Relaxed surfaces of Sc5SnTe5 (C2/m)

Miller indices refer to the conventional cell with roughly a = 13.1 Å, b = 5.9 Å, c = 8.3 Å, beta = 108.6°. A slab's termination, or an adsorbate's site, needn't be the most stable one. Unless it was free, the lattice is the bulk crystal's, which may come from another functional.

A (010) slab with H added as an adsorbate (1 H, 15 Sc, 3 Sn and 15 Te atoms), relaxed in RPBE with the first 22 atoms held:
34
Lattice="8.3781 0 0 4.1856 12.5937 0 0 0 20.8563" pbc="T T F"
Te 6.282 6.297 5.648
Te 2.048 2.168 6.11
Te 6.323 2.165 6.108
Sn 2.093 6.297 6.078
Te 6.241 10.429 6.108
Te 10.516 10.426 6.11
Sc 4.156 4.255 6.343
Sc 8.387 4.273 6.342
Sc 4.177 8.321 6.342
Sc 8.407 8.338 6.343
Sc 0 0 6.385
Sn 0 0 9.178
Te 4.189 0 9.178
Sc 6.271 2.016 9.178
Sc 2.094 2.051 9.178
Te 4.229 4.208 9.178
Te 8.334 4.228 9.178
Sc 2.093 6.297 9.178
Te 4.23 8.366 9.178
Te 8.335 8.386 9.178
Sc 10.47 10.542 9.178
Sc 6.293 10.578 9.178
H 6.273 7.854 11.181
Sc 4.544 8.14 12.01
Sc 7.968 8.122 12.012
Sc 12.455 12.469 11.987
Sc 4.064 4.219 12.062
Sc 8.402 4.247 12.059
Te 2.005 2.12 12.243
Te 6.305 2.123 12.193
Sn 10.444 6.321 12.192
Te 10.603 10.182 12.177
Te 6.28 10.527 12.317
Te 6.237 5.977 13.301

A (010) slab with H added as an adsorbate (1 H, 15 Sc, 3 Sn and 15 Te atoms), relaxed in RPBE with the first 22 atoms held:
34
Lattice="8.3781 0 0 4.1856 12.5937 0 0 0 20.8563" pbc="T T F"
Te 6.282 6.297 5.648
Te 2.048 2.168 6.11
Te 6.323 2.165 6.108
Sn 2.093 6.297 6.078
Te 6.241 10.429 6.108
Te 10.516 10.426 6.11
Sc 4.156 4.255 6.343
Sc 8.387 4.273 6.342
Sc 4.177 8.321 6.342
Sc 8.407 8.338 6.343
Sc 0 0 6.385
Sn 0 0 9.178
Te 4.189 0 9.178
Sc 6.271 2.016 9.178
Sc 2.094 2.051 9.178
Te 4.229 4.208 9.178
Te 8.334 4.228 9.178
Sc 2.093 6.297 9.178
Te 4.23 8.366 9.178
Te 8.335 8.386 9.178
Sc 10.47 10.542 9.178
Sc 6.293 10.578 9.178
Sc 0.043 0.045 11.966
Sc 4.292 4.264 11.991
Sc 8.41 4.263 12.031
Sc 4.215 8.379 12.026
Sc 8.405 8.471 11.987
Te 2.116 2.193 12.232
Te 6.349 2.164 12.261
Sn 2.136 6.362 12.282
Te 6.262 10.484 12.265
Te 10.55 10.482 12.253
Te 6.326 6.359 12.684
H 9.485 5.226 13.416

A (010) slab with H added as an adsorbate (1 H, 15 Sc, 3 Sn and 15 Te atoms), relaxed in RPBE with the first 22 atoms held:
34
Lattice="8.3781 0 0 4.1856 12.5937 0 0 0 20.8563" pbc="T T F"
Te 6.282 6.297 5.648
Te 2.048 2.168 6.11
Te 6.323 2.165 6.108
Sn 2.093 6.297 6.078
Te 6.241 10.429 6.108
Te 10.516 10.426 6.11
Sc 4.156 4.255 6.343
Sc 8.387 4.273 6.342
Sc 4.177 8.321 6.342
Sc 8.407 8.338 6.343
Sc 0 0 6.385
Sn 0 0 9.178
Te 4.189 0 9.178
Sc 6.271 2.016 9.178
Sc 2.094 2.051 9.178
Te 4.229 4.208 9.178
Te 8.334 4.228 9.178
Sc 2.093 6.297 9.178
Te 4.23 8.366 9.178
Te 8.335 8.386 9.178
Sc 10.47 10.542 9.178
Sc 6.293 10.578 9.178
Sc 4.171 4.261 12.02
Sc 8.377 4.277 12.025
Sc 4.189 8.315 12.025
Sc 8.398 8.33 12.02
Te 2.067 2.213 12.211
Te 6.297 2.199 12.203
Sn 2.095 6.295 12.247
Te 6.27 10.393 12.204
Te 10.5 10.38 12.21
Sc 4.189 12.592 12.195
Te 6.284 6.297 12.765
H 8.375 0.003 14.018

A (010) slab (15 Sc, 3 Sn and 15 Te atoms), relaxed in RPBE with the first 22 atoms held:
33
Lattice="8.3781 0 0 4.1856 12.5937 0 0 0 20.8563" pbc="T T F"
Te 6.282 6.297 5.648
Te 2.048 2.168 6.11
Te 6.323 2.165 6.108
Sn 2.093 6.297 6.078
Te 6.241 10.429 6.108
Te 10.516 10.426 6.11
Sc 4.156 4.255 6.343
Sc 8.387 4.273 6.342
Sc 4.177 8.321 6.342
Sc 8.407 8.338 6.343
Sc 0 0 6.385
Sn 0 0 9.178
Te 4.189 0 9.178
Sc 6.271 2.016 9.178
Sc 2.094 2.051 9.178
Te 4.229 4.208 9.178
Te 8.334 4.228 9.178
Sc 2.093 6.297 9.178
Te 4.23 8.366 9.178
Te 8.335 8.386 9.178
Sc 10.47 10.542 9.178
Sc 6.293 10.578 9.178
Sc 8.377 -0.001 11.971
Sc 4.159 4.253 12.013
Sc 8.39 4.273 12.014
Sc 4.185 8.321 12.015
Sc 8.406 8.337 12.014
Te 2.048 2.167 12.241
Te 10.517 10.424 12.242
Te 6.326 2.164 12.252
Sn 2.096 6.299 12.275
Te 6.241 10.433 12.253
Te 6.284 6.297 12.719
